Relaxed surfaces of Mg3P2O8 (P21/c)

Miller indices refer to the conventional cell with roughly a = 5.1 Å, b = 8.3 Å, c = 8.8 Å, beta = 120.9°. A slab's termination, or an adsorbate's site, needn't be the most stable one. Unless it was free, the lattice is the bulk crystal's, which may come from another functional.

A (10-1) slab (18 Mg, 48 O and 12 P atoms), relaxed in r2SCAN:
78
Lattice="7.6602 0 0 0 8.2446 0 0 0 30.0408" pbc="T T F"
O 4.641 2.218 7.303
O 2.456 4.73 8.036
O 6.841 3.339 8.112
P 5.576 2.44 8.404
Mg 1.148 3.321 8.387
O 1.53 7.025 8.732
Mg 0.137 0.053 9.143
O 6.11 1.111 9.092
P 1.968 5.636 9.164
O 1.234 1.73 9.577
Mg 6.522 4.711 9.608
O 4.977 3.183 9.688
O 0.779 4.784 9.752
O 6.896 6.941 10.16
O 3.03 5.747 10.302
Mg 4.963 1.216 10.769
O 3.009 0.677 10.953
P 1.832 1.654 11.004
Mg 4.001 4.152 11.31
O 5.709 5.222 11.326
O 2.306 3.026 11.523
P 6.227 6.66 11.497
Mg 3.218 7.086 11.737
O 5.098 7.682 11.693
O 0.757 1.206 12.006
O 5.038 2.482 12.27
O 7.156 6.723 12.711
O 3.645 5.331 12.941
Mg 1.19 3.035 13.24
O 6.942 3.552 13.481
O 2.193 7.186 13.512
P 5.765 2.562 13.608
Mg 0.423 0.072 13.738
O 1.46 4.815 14.047
P 2.654 5.79 14.007
O 6.313 1.194 14.092
Mg 7.22 5.38 14.19
O 1.502 1.701 14.642
O 4.806 2.992 14.723
O 7.656 7.115 15.318
O 3.3 5.824 15.399
Mg 5.242 1.258 15.851
O 6.149 5.316 15.949
O 3.341 0.693 15.993
P 2.148 1.668 16.034
Mg 4.379 4.195 16.303
P 6.697 6.685 16.433
O 2.608 3.064 16.529
O 5.52 7.674 16.56
Mg 3.611 7.158 16.801
O 1.157 1.208 17.1
O 5.306 2.601 17.329
O 7.424 6.604 17.771
O 4.045 5.328 18.034
Mg 1.583 2.963 18.303
O 7.364 3.559 18.348
P 6.235 2.537 18.544
O 2.495 7.148 18.518
Mg 0.8 0.03 18.731
O 6.753 1.1 18.715
P 2.969 5.777 19.037
O 1.793 4.799 19.088
Mg 7.499 5.339 19.272
O 1.771 1.625 19.739
O 5.566 2.819 19.881
O 4.023 0.662 20.288
Mg 5.94 0.589 20.433
O 7.485 7.305 20.352
O 3.568 5.853 20.464
P 2.834 1.514 20.876
Mg 4.665 4.175 20.897
O 6.351 5.234 20.948
O 3.271 2.903 21.308
P 6.886 6.562 21.636
Mg 3.654 7.443 21.654
O 5.621 7.461 21.929
O 2.346 0.607 22.005
O 0.161 6.34 22.738

A (10-1) slab (24 Mg, 64 O and 16 P atoms), relaxed in r2SCAN with the first 34 atoms held:
104
Lattice="7.6602 0 0 0 8.2446 0 0 0 35.1028" pbc="T T F"
O 6.254 1.132 14.056
Mg 7.256 5.31 14.222
O 4.768 2.928 14.691
O 1.43 1.639 14.753
O 3.371 5.761 15.288
O 0.034 7.051 15.35
Mg 5.206 1.187 15.818
O 6.208 5.254 15.985
O 3.296 0.624 16.05
P 2.115 1.606 16.118
Mg 4.413 4.122 16.286
P 6.711 6.638 16.454
O 5.53 7.621 16.522
O 2.618 2.991 16.587
Mg 3.621 7.057 16.753
O 1.132 1.194 17.221
O 5.455 2.483 17.284
O 7.396 6.606 17.819
O 4.058 5.316 17.881
Mg 1.57 2.935 18.349
O 2.572 7.113 18.516
P 6.139 2.516 18.649
O 7.321 3.498 18.581
Mg 0.777 0 18.817
P 3.076 5.729 18.985
O 6.643 1.132 19.118
O 1.894 4.746 19.053
Mg 7.645 5.31 19.284
O 1.819 1.639 19.815
O 5.156 2.928 19.752
O 3.76 5.761 20.35
O 0.422 7.051 20.412
Mg 5.594 1.187 20.88
O 6.596 5.254 21.047
O 4.561 2.087 7.221
O 6.825 3.116 7.997
O 2.455 4.628 7.952
P 5.538 2.251 8.295
Mg 1.144 3.223 8.294
O 1.488 6.952 8.511
O 6.041 0.921 8.979
P 1.914 5.584 9.016
Mg 0.159 0.002 9.07
Mg 6.487 4.413 9.533
O 1.149 1.706 9.601
O 4.979 3.023 9.609
O 0.683 4.759 9.556
O 2.929 5.712 10.195
O 7.27 7.158 10.494
Mg 4.943 1.171 10.721
O 2.97 0.656 10.908
P 1.803 1.641 11.009
O 5.738 5.277 11.074
Mg 3.989 4.145 11.219
O 2.297 3.02 11.483
P 6.264 6.674 11.498
O 5.061 7.632 11.547
Mg 3.175 7.044 11.634
O 0.788 1.224 12.087
O 5.053 2.473 12.216
O 3.649 5.311 12.818
O 6.918 6.639 12.878
Mg 1.199 2.942 13.279
O 2.161 7.121 13.44
O 6.937 3.494 13.493
P 5.746 2.516 13.58
Mg 0.378 0.001 13.756
P 2.678 5.737 13.922
O 1.497 4.746 13.996
O 3.694 0.623 21.107
P 2.512 1.614 21.181
Mg 4.813 4.123 21.346
P 7.105 6.638 21.523
O 5.914 7.616 21.61
O 3.029 2.998 21.663
Mg 3.992 7.064 21.824
O 5.933 2.516 22.224
O 1.541 1.188 22.285
O 0.137 6.596 22.887
O 4.402 5.346 23.016
Mg 2.016 2.921 23.469
P 6.586 2.552 23.605
O 0.129 3.51 23.556
O 2.893 7.143 23.62
Mg 1.202 0.023 23.884
O 7.112 1.154 24.029
P 3.387 5.763 24.094
O 2.22 4.779 24.194
Mg 0.247 5.294 24.382
O 5.581 3.035 24.608
O 2.262 1.589 24.908
O 4.507 0.636 25.547
O 4.041 5.828 25.502
O 0.211 7.146 25.494
Mg 6.364 0.291 25.569
Mg 5.031 4.124 26.033
P 3.276 1.462 26.086
O 6.809 5.043 26.124
O 3.702 2.83 26.592
P 7.313 6.373 26.808
Mg 4.046 7.346 26.809
O 6.025 7.238 27.106
O 2.735 0.506 27.151
O 0.629 6.209 27.881
